Relaxed surfaces of NbRh3 (Pm-3m)

Miller indices refer to the conventional cell with roughly a = 3.9 Å. A slab's termination, or an adsorbate's site, needn't be the most stable one. Unless it was free, the lattice is the bulk crystal's, which may come from another functional.

A (111) slab (7 Nb and 21 Rh atoms), relaxed in r2SCAN:
28
Lattice="5.4677 0 0 2.7338 4.7351 0 0 0 28.173" pbc="T T F"
Rh 4.113 2.375 7.435
Rh 6.823 2.375 7.435
Rh 5.468 4.721 7.435
Nb 0 0 7.53
Nb 5.468 3.157 9.509
Rh 1.364 0.787 9.637
Rh 4.104 0.787 9.637
Rh 2.734 3.161 9.637
Nb 2.734 1.578 11.882
Rh 5.468 1.582 11.855
Rh 4.104 3.944 11.855
Rh 6.831 3.944 11.855
Nb 0 0 14.087
Rh 2.734 0 14.087
Rh 1.367 2.368 14.087
Rh 4.101 2.368 14.087
Rh 1.37 0.791 16.318
Rh 4.097 0.791 16.318
Rh 2.734 3.153 16.318
Nb 5.468 3.157 16.291
Rh 5.468 1.575 18.536
Rh 4.097 3.948 18.536
Rh 6.838 3.948 18.536
Nb 2.734 1.578 18.664
Nb 0 0 20.643
Rh 2.734 0.014 20.738
Rh 1.379 2.361 20.738
Rh 4.089 2.361 20.738

A (221) slab (16 Nb and 48 Rh atoms), relaxed in r2SCAN:
64
Lattice="5.4677 0 0 0 16.403 0 0 0 25.0899" pbc="T T F"
Rh 1.386 1.318 7.541
Rh 4.081 1.318 7.541
Rh 2.734 7.222 8.098
Rh 0 15.472 8.117
Nb 0 7.189 8.227
Nb 2.734 15.581 8.213
Rh 1.376 4.995 8.7
Rh 4.092 4.995 8.7
Rh 1.358 13.245 8.736
Rh 4.11 13.245 8.736
Nb 2.734 2.691 9.309
Rh 0 2.741 9.383
Nb 0 11.007 9.44
Rh 2.734 10.95 9.38
Rh 1.357 8.697 9.849
Rh 4.111 8.697 9.849
Rh 1.363 0.454 10.028
Rh 4.105 0.454 10.028
Nb 2.734 6.366 10.501
Nb 0 14.537 10.547
Rh 0 6.399 10.581
Rh 2.734 14.589 10.656
Rh 1.369 4.104 11.273
Rh 4.098 4.104 11.273
Rh 1.367 12.301 11.283
Rh 4.101 12.301 11.283
Nb 2.734 9.991 11.814
Rh 2.734 1.822 11.91
Nb 0 1.871 11.895
Rh 0 10.011 11.858
Rh 1.356 7.738 12.518
Rh 4.112 7.738 12.518
Rh 1.356 15.955 12.572
Rh 4.112 15.955 12.572
Nb 0 5.419 13.195
Rh 2.734 5.468 13.18
Rh 0 13.682 13.232
Nb 2.734 13.702 13.276
Rh 1.369 3.187 13.817
Rh 4.098 3.187 13.817
Rh 1.367 11.392 13.807
Rh 4.101 11.392 13.807
Rh 2.734 9.105 14.434
Rh 0 0.891 14.509
Nb 0 9.156 14.543
Nb 2.734 0.924 14.589
Rh 1.363 6.837 15.062
Rh 4.105 6.837 15.062
Rh 1.357 14.997 15.24
Rh 4.111 14.997 15.24
Nb 0 12.686 15.65
Rh 0 4.549 15.707
Rh 2.734 12.743 15.71
Nb 2.734 4.599 15.781
Rh 1.376 2.295 16.39
Rh 4.092 2.295 16.39
Rh 1.358 10.448 16.354
Rh 4.11 10.448 16.354
Nb 0 0.102 16.863
Nb 2.734 8.112 16.877
Rh 2.734 0.068 16.992
Rh 0 8.221 16.973
Rh 1.386 5.972 17.549
Rh 4.081 5.972 17.549

A (110) slab (6 Nb and 18 Rh atoms), relaxed in r2SCAN with the first 8 atoms held:
24
Lattice="3.8662 0 0 0 5.4677 0 0 0 29.8161" pbc="T T F"
Nb 0 0 12.858
Rh 0 2.734 12.858
Rh 1.933 1.367 14.225
Rh 1.933 4.101 14.225
Rh 0 0 15.592
Nb 0 2.734 15.592
Rh 1.933 1.367 16.958
Rh 1.933 4.101 16.958
Rh 0 2.734 7.486
Nb 0 0 7.59
Rh 1.933 1.357 8.649
Rh 1.933 4.111 8.649
Rh 0 0 10.09
Nb 0 2.734 10.113
Rh 1.933 1.362 11.485
Rh 1.933 4.105 11.485
Nb 0 0 18.336
Rh 0 2.734 18.326
Rh 1.933 1.371 19.672
Rh 1.933 4.097 19.672
Rh 0 0 20.999
Nb 0 2.734 21.112
Rh 1.933 1.396 22.304
Rh 1.933 4.072 22.304

A (211) slab (14 Nb and 42 Rh atoms), relaxed in r2SCAN:
56
Lattice="5.4677 0 0 0 13.393 0 0 0 25.8287" pbc="T T F"
Rh 1.361 0.089 7.518
Rh 4.107 0.089 7.518
Nb 0 2.142 8.319
Rh 2.734 2.228 8.251
Rh 2.734 8.811 8.273
Nb 0 8.992 8.425
Rh 1.343 4.46 9.018
Rh 4.125 4.46 9.018
Rh 1.355 11.128 8.978
Rh 4.113 11.128 8.978
Nb 2.734 0.04 9.728
Rh 0 6.719 9.673
Nb 2.734 6.683 9.726
Rh 0 13.359 9.777
Rh 1.36 2.233 10.573
Rh 4.108 2.233 10.573
Rh 1.368 8.923 10.566
Rh 4.099 8.923 10.566
Nb 0 4.488 11.284
Rh 2.734 4.464 11.346
Nb 0 11.143 11.284
Rh 2.734 11.159 11.373
Rh 1.373 6.698 12.104
Rh 4.095 6.698 12.104
Rh 1.364 13.39 12.133
Rh 4.104 13.39 12.133
Rh 0 2.232 12.914
Nb 2.734 2.232 12.914
Rh 0 8.929 12.914
Nb 2.734 8.929 12.914
Rh 1.364 4.467 13.696
Rh 4.104 4.467 13.696
Rh 1.373 11.159 13.725
Rh 4.095 11.159 13.725
Rh 2.734 0 14.483
Nb 0 6.714 14.545
Rh 2.734 6.699 14.456
Nb 0 13.369 14.544
Rh 1.36 2.231 15.256
Rh 4.108 2.231 15.256
Rh 1.368 8.934 15.263
Rh 4.099 8.934 15.263
Nb 2.734 4.425 16.101
Rh 0 4.498 16.052
Nb 2.734 11.174 16.102
Rh 0 11.138 16.156
Rh 1.343 0.005 16.811
Rh 4.125 0.005 16.811
Rh 1.355 6.729 16.85
Rh 4.113 6.729 16.85
Nb 0 8.865 17.404
Nb 0 2.322 17.51
Rh 2.734 2.237 17.577
Rh 2.734 9.046 17.556
Rh 1.361 4.375 18.31
Rh 4.107 4.375 18.31
